Relaxed structures from a DFT study of Co substituting for Si at the coincidence interface of B20 CoSi(001) with N-terminated TiN(111)

They can include metastable forms and reference structures, such as a clean host or a free molecule. Learned potentials proposed many of the starting structures, and made any amorphous part.

A periodic cell (Co73N60Si71Ti45, net moment 3.1 μB), relaxed in r2SCAN with the first 54 atoms held:
249
Lattice="8.7644 0 0 -4.3822 13.1466 0 0.7467 -0.1852 22.2947" pbc="T T T"
Ti 0.09 1.75 17.892
Ti 5.977 6.956 17.897
Ti 0.124 12.297 17.925
Ti 6.015 1.684 18.019
Ti 1.597 4.384 18.033
Ti 4.493 4.379 17.973
Ti 3.064 6.923 18.027
Ti 3.074 1.722 18.06
Ti 7.395 4.309 18.058
Ti 0.034 7.047 18.051
Ti 1.582 9.596 18.06
Ti 4.477 9.56 18.067
Ti -1.312 9.662 18.142
Ti -2.784 12.291 18.069
Ti 3.059 12.15 18.187
N 5.948 5.239 18.941
N 3.077 0.031 19.008
N 5.958 -0.015 18.958
N 1.532 2.603 18.969
N 4.574 2.638 19.04
N 7.462 2.602 19.043
N 3.011 5.203 19.038
N 0.084 5.272 19.012
N 8.906 0.105 19.114
N 4.559 7.703 19.064
N -1.406 7.953 19.092
N 0.186 10.664 19.104
N 1.567 7.877 19.211
N 3.033 10.432 19.178
N -2.846 10.471 19.238
Co 2.188 0.262 20.638
Si 5.327 7.133 20.629
Co -2.133 9.058 20.647
Co 2.132 9.245 20.639
Co 6.234 0.248 20.744
Si 5.294 2.733 20.652
Si 1.304 2.799 20.677
Si 0.887 11.247 20.675
Si -0.209 4.94 20.756
Co 2.172 4.979 20.778
Co 6.237 5.01 20.767
Si 1.281 7.085 20.806
Si -3.098 11.272 20.809
Si 8.546 0.301 20.894
Co 7.627 2.656 21.034
Co 3.392 11.308 21.538
Si 4.17 0.264 21.617
Si -0.113 9.065 21.648
Si 4.188 4.735 21.657
Co -0.956 6.961 21.7
Si 4.215 9.076 21.666
Co 3.294 2.582 21.787
Co 3.347 6.999 21.851
Co -1.056 11.274 21.852
Co 0.266 1.783 0.323
Co 4.815 1.887 0.511
Si 5.758 4.086 0.532
Si 1.221 4.11 0.638
Co 0.398 6.206 0.639
Co 0.437 10.614 0.643
Co 4.781 10.571 0.64
Si 1.301 12.833 0.614
Si -3.145 12.883 0.633
Co 4.807 6.243 0.692
Si 5.691 8.446 0.671
Si 1.279 8.503 0.717
Si 7.001 1.894 1.285
Si 2.669 1.859 1.488
Si -1.701 6.224 1.466
Si 2.636 10.684 1.482
Co 3.53 12.781 1.541
Co -0.86 3.981 1.57
Co 3.581 4.017 1.556
Si 2.67 6.251 1.561
Co -0.833 8.39 1.581
Co 3.562 8.423 1.602
Si -1.695 10.637 1.577
Co -0.836 12.803 1.566
Co 1.306 0.576 2.791
Co 5.737 0.58 2.773
Si 0.452 2.682 2.826
Si 4.873 2.682 2.811
Co 1.327 4.925 2.812
Co 5.736 4.919 2.779
Co 1.334 9.347 2.847
Co 5.714 9.336 2.836
Si 0.475 7.078 2.881
Si 4.868 7.08 2.887
Si 0.477 11.49 2.877
Si 4.843 11.481 2.883
Si 3.479 0.518 3.68
Si 7.842 0.531 3.661
Co 2.598 2.737 3.697
Co 6.977 2.76 3.705
Si -0.899 4.895 3.677
Si 3.485 4.883 3.68
Co -1.768 7.138 3.738
Co 2.611 7.135 3.74
Si -0.897 9.283 3.708
Si 3.469 9.305 3.71
Co 2.604 11.535 3.738
Co -1.767 11.528 3.76
Co 0.408 1.842 4.987
Co 4.808 1.831 4.978
Si 1.285 4.077 5.03
Si 5.667 4.062 5.036
Co 0.419 6.228 5.011
Co 4.805 6.218 4.998
Co 0.404 10.618 5.029
Co 4.793 10.623 5.035
Si -3.105 12.847 5.049
Si 1.294 8.472 5.059
Si 5.678 8.475 5.056
Si 1.285 12.845 5.068
Si 2.672 1.879 5.847
Si 7.037 1.893 5.859
Co -0.864 4.037 5.931
Co 3.529 4.011 5.886
Si -1.702 6.283 5.864
Si 2.666 6.28 5.863
Co 3.52 8.438 5.925
Si -1.702 10.683 5.919
Si 2.651 10.693 5.904
Co 3.509 12.795 5.939
Co -0.833 8.44 5.957
Co -0.838 12.784 5.957
Co 5.754 4.942 7.146
Co 1.371 0.566 7.161
Co 5.73 0.591 7.181
Si 0.493 2.734 7.165
Co 1.361 4.969 7.159
Si 4.866 7.111 7.175
Co 5.778 9.345 7.173
Co 1.35 9.39 7.154
Si 4.856 11.502 7.247
Si 4.837 2.685 7.268
Si 0.495 7.137 7.286
Si 0.448 11.489 7.445
Si 3.471 4.842 8.023
Si 3.525 0.542 8.112
Si 7.798 0.474 8.097
Co 2.633 2.73 8.092
Co 6.961 2.819 8.138
Si -0.91 4.955 8.127
Co -1.746 7.131 8.066
Co 2.592 7.157 8.097
Si 3.425 9.245 8.099
Si -0.8 9.315 8.152
Co -1.75 11.502 8.218
Co 2.473 11.564 8.415
Co 0.377 1.884 9.169
Co 4.761 6.17 9.169
Co 4.758 10.581 9.237
Co 0.519 6.203 9.347
Si 1.341 4.09 9.377
Si 5.719 4.18 9.45
Si 5.663 8.42 9.38
Si -3.119 12.919 9.399
Co 4.882 1.843 9.509
Co 0.353 10.565 9.939
Co -0.975 8.314 10.197
Si 1.267 12.874 10.202
Si 7.146 1.881 10.255
Si 2.743 6.061 10.253
Si 1.299 8.225 10.29
Co 3.645 8.176 10.258
Co -1.053 12.954 10.28
Si 2.314 1.906 10.366
Co 3.574 3.886 10.375
Co -0.675 4.095 10.41
Si 2.773 10.343 10.357
Si -2.018 10.41 10.38
Co 3.671 12.892 10.381
Co 6.72 6.192 10.529
N 7.376 2.618 11.85
N 3.02 5.259 11.845
N 1.631 2.46 11.941
N 4.479 2.669 11.893
N 0.084 5.171 11.954
N 5.964 5.282 12.037
N -1.364 7.794 11.972
N 1.536 7.849 12.033
N 4.472 7.914 11.99
N -2.733 10.495 11.991
N 0.149 10.518 12.032
N 1.583 13.023 11.979
N 8.912 -0.075 12.054
N 3.048 -0.031 12.091
N 3.003 10.531 12.066
Ti 4.504 0.947 12.899
Ti 0.145 3.474 12.909
Ti 7.448 0.823 12.977
Ti 3.04 3.499 12.989
Ti 5.923 3.558 12.99
Ti 1.5 6.082 13.01
Ti 4.509 6.177 13.005
Ti 3.052 8.734 13.006
Ti 5.939 8.726 13.049
Ti 0.062 8.774 12.96
Ti -1.29 11.409 13.035
Ti 4.535 11.389 13.027
Ti 1.578 0.819 13.108
Ti -1.34 6.126 13.061
Ti 1.548 11.358 13.143
N 0.106 1.719 14.291
N 3.064 1.741 14.291
N 5.959 1.732 14.252
N 1.566 4.336 14.257
N 7.43 4.334 14.275
N 4.481 4.382 14.258
N 0.119 6.982 14.325
N 3.014 6.992 14.294
N 5.955 7.012 14.304
N -1.336 9.618 14.333
N 4.496 9.623 14.324
N -2.801 12.221 14.345
N 3.055 12.242 14.325
N 1.563 9.602 14.357
N 0.126 12.245 14.355
Ti 3.05 -0.011 15.518
Ti 5.982 0.004 15.505
Ti 1.578 2.605 15.491
Ti 4.506 2.606 15.49
Ti 7.419 2.623 15.453
Ti 0.112 5.209 15.531
Ti 3.036 5.242 15.477
Ti 5.948 5.257 15.487
Ti -1.333 7.888 15.521
Ti 1.578 7.876 15.545
Ti 4.479 7.871 15.535
Ti 8.87 -0.066 15.57
Ti -2.793 10.484 15.569
Ti 0.106 10.475 15.57
Ti 3.062 10.483 15.582
N 1.594 0.855 16.737
N 4.507 0.897 16.718
N 7.424 0.858 16.701
N 0.106 3.497 16.689
N 3.031 3.487 16.707
N 5.97 3.487 16.682
N -1.325 6.123 16.708
N 1.558 6.121 16.737
N 4.479 6.099 16.711
N 3.03 8.72 16.8
N 0.107 8.77 16.794
N 5.965 8.767 16.764
N -1.356 11.379 16.77
N 1.611 11.37 16.752
N 4.5 11.357 16.821

A periodic cell (Co73N60Si71Ti45, net moment 11.7 μB), relaxed in r2SCAN with the first 54 atoms held:
249
Lattice="8.7644 0 0 -4.3822 13.1466 0 0.7467 -0.1852 22.2947" pbc="T T T"
Ti 0.09 1.75 17.892
Ti 5.977 6.956 17.897
Ti 0.124 12.297 17.925
Ti 6.015 1.684 18.019
Ti 1.597 4.384 18.033
Ti 4.493 4.379 17.973
Ti 3.064 6.923 18.027
Ti 3.074 1.722 18.06
Ti 7.395 4.309 18.058
Ti 0.034 7.047 18.051
Ti 1.582 9.596 18.06
Ti 4.477 9.56 18.067
Ti -1.312 9.662 18.142
Ti -2.784 12.291 18.069
Ti 3.059 12.15 18.187
N 5.948 5.239 18.941
N 3.077 0.031 19.008
N 5.958 -0.015 18.958
N 1.532 2.603 18.969
N 4.574 2.638 19.04
N 7.462 2.602 19.043
N 3.011 5.203 19.038
N 0.084 5.272 19.012
N 8.906 0.105 19.114
N 4.559 7.703 19.064
N -1.406 7.953 19.092
N 0.186 10.664 19.104
N 1.567 7.877 19.211
N 3.033 10.432 19.178
N -2.846 10.471 19.238
Co 2.188 0.262 20.638
Si 5.327 7.133 20.629
Co -2.133 9.058 20.647
Co 2.132 9.245 20.639
Co 6.234 0.248 20.744
Si 5.294 2.733 20.652
Si 1.304 2.799 20.677
Si 0.887 11.247 20.675
Si -0.209 4.94 20.756
Co 2.172 4.979 20.778
Co 6.237 5.01 20.767
Si 1.281 7.085 20.806
Si -3.098 11.272 20.809
Si 8.546 0.301 20.894
Co 7.627 2.656 21.034
Co 3.392 11.308 21.538
Si 4.17 0.264 21.617
Si -0.113 9.065 21.648
Si 4.188 4.735 21.657
Co -0.956 6.961 21.7
Si 4.215 9.076 21.666
Co 3.294 2.582 21.787
Co 3.347 6.999 21.851
Co -1.056 11.274 21.852
Co 0.262 1.784 0.314
Co 4.812 1.886 0.516
Si 5.758 4.084 0.536
Si 1.215 4.107 0.639
Co 0.397 6.207 0.641
Co 0.438 10.619 0.645
Co 4.785 10.565 0.645
Si 1.308 12.836 0.62
Si -3.154 12.879 0.644
Co 4.806 6.241 0.693
Si 5.69 8.448 0.67
Si 1.278 8.506 0.719
Si 7.004 1.888 1.297
Si 2.663 1.857 1.49
Si -1.703 6.223 1.467
Si 2.64 10.696 1.489
Co -0.861 3.98 1.573
Co 3.579 4.014 1.558
Si 2.668 6.252 1.562
Co -0.835 8.389 1.582
Co 3.561 8.423 1.603
Si -1.699 10.636 1.576
Co -0.838 12.803 1.567
Co 3.524 12.8 1.554
Co 1.314 0.578 2.805
Co 5.723 0.58 2.783
Si 0.45 2.68 2.829
Si 4.871 2.682 2.819
Co 1.327 4.923 2.813
Co 5.731 4.921 2.783
Co 1.336 9.348 2.847
Co 5.711 9.334 2.837
Si 0.474 7.078 2.885
Si 4.868 7.08 2.888
Si 0.474 11.492 2.882
Si 4.841 11.488 2.88
Si 3.478 0.518 3.687
Si 7.84 0.537 3.663
Co 2.596 2.744 3.704
Co 6.975 2.758 3.71
Si -0.901 4.892 3.682
Si 3.485 4.883 3.685
Co -1.768 7.138 3.739
Co 2.61 7.136 3.743
Si -0.899 9.285 3.708
Si 3.467 9.306 3.711
Co 2.604 11.538 3.742
Co -1.772 11.528 3.757
Co 0.406 1.847 4.994
Co 4.802 1.836 4.991
Si 1.282 4.078 5.037
Si 5.666 4.061 5.042
Co 0.42 6.227 5.015
Co 4.803 6.217 5.002
Co 0.403 10.62 5.029
Co 4.789 10.626 5.033
Si 1.291 8.474 5.063
Si 5.677 8.477 5.056
Si 1.278 12.847 5.074
Si -3.105 12.851 5.053
Si 2.668 1.88 5.855
Si 7.031 1.894 5.871
Co -0.867 4.04 5.934
Co 3.53 4.008 5.9
Si -1.702 6.286 5.868
Si 2.667 6.283 5.869
Co 3.521 8.44 5.922
Si -1.705 10.684 5.913
Si 2.647 10.692 5.904
Co 3.505 12.797 5.938
Co -0.838 8.441 5.96
Co -0.847 12.79 5.964
Co 1.365 0.575 7.169
Co 5.722 0.582 7.192
Si 0.485 2.738 7.173
Co 5.752 4.947 7.151
Co 1.361 4.971 7.165
Si 4.863 7.117 7.179
Co 5.771 9.349 7.175
Co 1.342 9.392 7.155
Si 4.85 11.507 7.24
Si 4.837 2.678 7.29
Si 0.491 7.141 7.289
Si 0.448 11.489 7.436
Si 3.47 4.843 8.032
Si 3.524 0.533 8.135
Si 7.795 0.479 8.098
Co 2.627 2.723 8.105
Si -0.907 4.957 8.128
Co -1.748 7.137 8.074
Co 2.588 7.16 8.104
Si 3.42 9.247 8.095
Co 6.959 2.827 8.157
Si -0.801 9.332 8.156
Co -1.763 11.499 8.178
Co 2.473 11.566 8.414
Co 0.381 1.878 9.177
Co 4.761 6.18 9.172
Co 4.757 10.59 9.232
Si 1.339 4.092 9.385
Co 0.516 6.206 9.352
Si 5.674 8.445 9.387
Si -3.131 12.899 9.405
Si 5.729 4.204 9.455
Co 4.856 1.859 9.58
Co 0.386 10.555 9.961
Co -0.973 8.341 10.204
Si 1.248 12.855 10.197
Si 7.145 1.882 10.259
Si 2.741 6.067 10.255
Si 1.306 8.227 10.288
Co 3.651 8.181 10.255
Co -1.079 12.895 10.286
Si 2.321 1.885 10.364
Co 3.578 3.897 10.37
Co -0.675 4.102 10.42
Si 2.78 10.349 10.361
Si -2.01 10.486 10.38
Co 3.654 12.892 10.386
Co 6.722 6.218 10.536
N 3.022 5.263 11.845
N 1.639 2.462 11.935
N 7.381 2.623 11.85
N 4.485 2.668 11.864
N 0.089 5.174 11.955
N 5.968 5.286 12.031
N -1.366 7.796 11.97
N 1.538 7.849 12.032
N 4.473 7.914 11.992
N -2.738 10.494 11.997
N 0.159 10.516 12.028
N 1.587 13.019 11.972
N 8.912 -0.073 12.056
N 3.042 -0.016 12.09
N 3.007 10.531 12.069
Ti 4.513 0.954 12.881
Ti 0.151 3.474 12.91
Ti 7.451 0.825 12.974
Ti 3.044 3.502 12.987
Ti 5.929 3.562 12.991
Ti 1.502 6.083 13.012
Ti 4.511 6.179 13.006
Ti 3.052 8.735 13.006
Ti 5.941 8.731 13.046
Ti 0.063 8.776 12.957
Ti -1.288 11.422 13.01
Ti 4.54 11.39 13.027
Ti 1.582 0.823 13.103
Ti -1.337 6.128 13.062
Ti 1.554 11.357 13.149
N 5.96 1.733 14.246
N 0.108 1.72 14.29
N 3.068 1.742 14.286
N 1.57 4.335 14.256
N 7.432 4.336 14.273
N 4.484 4.383 14.253
N 0.12 6.982 14.325
N 3.015 6.993 14.295
N 5.957 7.013 14.304
N -1.336 9.619 14.332
N 4.497 9.624 14.326
N -2.8 12.221 14.345
N 3.056 12.244 14.325
N 1.564 9.601 14.357
N 0.124 12.245 14.35
Ti 3.052 -0.011 15.514
Ti 5.981 0.007 15.502
Ti 1.579 2.606 15.49
Ti 4.508 2.607 15.485
Ti 7.418 2.624 15.453
Ti 0.113 5.208 15.529
Ti 3.039 5.241 15.475
Ti 5.947 5.255 15.485
Ti -1.334 7.885 15.522
Ti 1.579 7.878 15.545
Ti 4.481 7.871 15.536
Ti 8.868 -0.064 15.57
Ti -2.791 10.483 15.569
Ti 0.104 10.475 15.566
Ti 3.062 10.486 15.583
N 1.595 0.855 16.736
N 4.507 0.898 16.716
N 7.424 0.858 16.7
N 0.107 3.495 16.689
N 3.032 3.487 16.706
N 5.97 3.486 16.681
N -1.324 6.122 16.708
N 1.559 6.121 16.736
N 4.48 6.099 16.711
N 3.031 8.72 16.8
N 0.107 8.77 16.792
N 5.966 8.768 16.764
N -1.356 11.381 16.768
N 1.611 11.371 16.751
N 4.501 11.358 16.82

A periodic cell (Co73N60Si71Ti45, net moment 11.2 μB), relaxed in r2SCAN with the first 54 atoms held:
249
Lattice="8.7644 0 0 -4.3822 13.1466 0 0.7467 -0.1852 22.2947" pbc="T T T"
Ti 0.09 1.75 17.892
Ti 5.977 6.956 17.897
Ti 0.124 12.297 17.925
Ti 6.015 1.684 18.019
Ti 1.597 4.384 18.033
Ti 4.493 4.379 17.973
Ti 3.064 6.923 18.027
Ti 3.074 1.722 18.06
Ti 7.395 4.309 18.058
Ti 0.034 7.047 18.051
Ti 1.582 9.596 18.06
Ti 4.477 9.56 18.067
Ti -1.312 9.662 18.142
Ti -2.784 12.291 18.069
Ti 3.059 12.15 18.187
N 5.948 5.239 18.941
N 3.077 0.031 19.008
N 5.958 -0.015 18.958
N 1.532 2.603 18.969
N 4.574 2.638 19.04
N 7.462 2.602 19.043
N 3.011 5.203 19.038
N 0.084 5.272 19.012
N 8.906 0.105 19.114
N 4.559 7.703 19.064
N -1.406 7.953 19.092
N 0.186 10.664 19.104
N 1.567 7.877 19.211
N 3.033 10.432 19.178
N -2.846 10.471 19.238
Co 2.188 0.262 20.638
Si 5.327 7.133 20.629
Co -2.133 9.058 20.647
Co 2.132 9.245 20.639
Co 6.234 0.248 20.744
Si 5.294 2.733 20.652
Si 1.304 2.799 20.677
Si 0.887 11.247 20.675
Si -0.209 4.94 20.756
Co 2.172 4.979 20.778
Co 6.237 5.01 20.767
Si 1.281 7.085 20.806
Si -3.098 11.272 20.809
Si 8.546 0.301 20.894
Co 7.627 2.656 21.034
Co 3.392 11.308 21.538
Si 4.17 0.264 21.617
Si -0.113 9.065 21.648
Si 4.188 4.735 21.657
Co -0.956 6.961 21.7
Si 4.215 9.076 21.666
Co 3.294 2.582 21.787
Co 3.347 6.999 21.851
Co -1.056 11.274 21.852
Co 0.267 1.774 0.31
Co 4.82 1.873 0.513
Si 5.765 4.068 0.534
Si 1.219 4.095 0.64
Co 0.404 6.193 0.639
Co 0.445 10.607 0.644
Co 4.793 10.551 0.643
Si 1.313 12.823 0.619
Si -3.149 12.869 0.646
Co 4.813 6.226 0.693
Si 5.694 8.434 0.671
Si 1.281 8.494 0.721
Si 7.011 1.863 1.298
Si 2.671 1.835 1.487
Si -1.694 6.2 1.462
Si 2.648 10.674 1.49
Co -0.851 3.952 1.571
Co 3.591 3.991 1.556
Si 2.676 6.231 1.559
Co -0.827 8.366 1.582
Co 3.569 8.4 1.605
Si -1.691 10.614 1.574
Co -0.827 12.779 1.567
Co 3.536 12.774 1.555
Co 1.335 0.542 2.81
Co 5.74 0.544 2.786
Si 0.468 2.645 2.827
Si 4.884 2.648 2.815
Co 1.344 4.893 2.814
Co 5.747 4.889 2.78
Co 5.725 9.302 2.839
Si 0.487 7.048 2.885
Si 4.88 7.048 2.887
Co 1.351 9.316 2.851
Si 0.487 11.459 2.886
Si 4.856 11.455 2.883
Si 3.497 0.474 3.692
Si 7.86 0.492 3.666
Co 2.618 2.699 3.706
Co 6.995 2.712 3.704
Si 3.499 4.842 3.682
Si -0.882 4.852 3.679
Co -1.752 7.096 3.735
Co 2.627 7.097 3.746
Si -0.884 9.243 3.709
Si 3.48 9.265 3.716
Co 2.619 11.496 3.748
Co -1.752 11.483 3.762
Co 0.439 1.792 4.99
Co 4.83 1.785 4.987
Si 1.31 4.024 5.033
Si 5.691 4.009 5.032
Co 0.448 6.178 5.014
Co 4.822 6.16 4.997
Co 0.424 10.565 5.033
Co 4.806 10.571 5.03
Si 1.311 8.427 5.071
Si 5.693 8.424 5.055
Si -3.077 12.799 5.059
Si 1.298 12.793 5.083
Si 2.696 1.816 5.862
Si 7.064 1.822 5.859
Co 3.556 3.949 5.907
Co -0.825 3.968 5.913
Si -1.678 6.225 5.851
Si 2.69 6.229 5.871
Co 3.541 8.382 5.928
Si -1.683 10.621 5.913
Si 2.663 10.635 5.915
Co 3.54 12.735 5.935
Co -0.816 8.377 5.961
Co -0.822 12.735 5.976
Co 5.795 4.88 7.136
Co 1.397 0.505 7.181
Co 5.763 0.506 7.198
Si 0.527 2.655 7.196
Co 1.405 4.898 7.17
Si 4.885 7.045 7.18
Co 1.356 9.327 7.179
Co 5.79 9.274 7.173
Si 4.872 11.436 7.237
Si 4.881 2.604 7.26
Si 0.518 7.071 7.293
Si 0.465 11.425 7.451
Si 3.506 4.773 8.039
Si 7.852 0.425 8.097
Co 2.675 2.651 8.1
Co 7.042 2.721 8.096
Si -0.829 4.848 8.066
Co -1.737 7.048 8.052
Co 2.618 7.083 8.114
Si 3.435 9.183 8.099
Co -1.744 11.383 8.144
Si 3.529 0.454 8.199
Si -0.799 9.212 8.192
Co 2.504 11.507 8.418
Co 0.479 1.78 9.239
Co 4.827 6.099 9.179
Co 4.781 10.519 9.229
Si 1.412 3.98 9.446
Si 5.769 4.063 9.37
Co 0.532 6.116 9.354
Si 5.666 8.371 9.38
Si -3.058 12.807 9.402
Co 4.938 1.801 9.479
Co 0.407 10.416 9.923
Si 7.17 1.838 10.241
Si 1.317 12.821 10.16
Si 2.772 6.027 10.254
Co -1.049 8.123 10.262
Co 3.656 8.134 10.258
Si 1.276 8.159 10.291
Co -0.996 12.574 10.264
Co 3.685 3.89 10.356
Co -0.684 4.042 10.353
Si 6.816 5.995 10.425
Si 2.792 10.29 10.358
Si -1.999 10.392 10.387
Co 3.704 12.849 10.364
Co 2.542 1.667 10.609
N 7.36 2.647 11.819
N 4.445 2.678 11.822
N 3.013 5.297 11.873
N 8.89 -0.06 12.05
N 3.017 0.06 11.953
N 1.545 2.585 12.02
N 0.05 5.22 11.99
N 6.019 5.442 11.975
N 1.54 7.866 12.043
N 4.473 7.939 12.006
N -2.742 10.498 11.999
N 0.153 10.548 12.014
N 1.552 13.036 11.954
N -1.354 7.903 12.095
N 2.999 10.547 12.059
Ti 4.497 1.004 12.89
Ti 0.114 3.522 12.926
Ti 1.544 0.903 13.028
Ti 7.42 0.856 12.96
Ti 2.996 3.532 12.964
Ti 5.913 3.574 12.979
Ti 1.502 6.116 13.033
Ti 4.515 6.223 12.989
Ti 0.085 8.845 12.972
Ti 3.053 8.757 13.009
Ti 4.528 11.416 13.025
Ti -1.303 11.501 12.956
Ti -1.323 6.19 13.138
Ti 5.955 8.771 13.072
Ti 1.549 11.399 13.142
N 5.947 1.768 14.215
N 4.479 4.415 14.232
N 0.09 1.731 14.293
N 3.048 1.762 14.259
N 1.557 4.366 14.274
N 7.405 4.364 14.274
N 3.014 7.018 14.305
N 5.945 7.038 14.329
N -1.339 9.661 14.349
N 4.491 9.65 14.336
N -2.803 12.255 14.323
N 0.104 12.279 14.323
N 3.046 12.265 14.316
N 0.128 7.016 14.352
N 1.564 9.633 14.363
Ti 7.397 2.647 15.441
Ti 3.036 0.007 15.495
Ti 5.972 0.04 15.487
Ti 1.577 2.617 15.488
Ti 4.502 2.632 15.465
Ti 3.048 5.256 15.474
Ti 5.944 5.274 15.489
Ti -1.331 7.915 15.546
Ti 1.569 7.899 15.548
Ti 4.473 7.89 15.545
Ti 8.861 -0.045 15.553
Ti 0.101 5.219 15.551
Ti -2.802 10.499 15.583
Ti 0.097 10.507 15.564
Ti 3.051 10.508 15.588
N 1.59 0.867 16.729
N 4.499 0.91 16.706
N 7.419 0.872 16.693
N 0.101 3.503 16.691
N 3.025 3.496 16.704
N 5.963 3.497 16.678
N -1.326 6.133 16.715
N 1.559 6.13 16.739
N 4.475 6.108 16.714
N 1.604 11.394 16.746
N 3.03 8.734 16.804
N 0.108 8.789 16.799
N 5.964 8.784 16.771
N -1.36 11.399 16.762
N 4.497 11.376 16.817
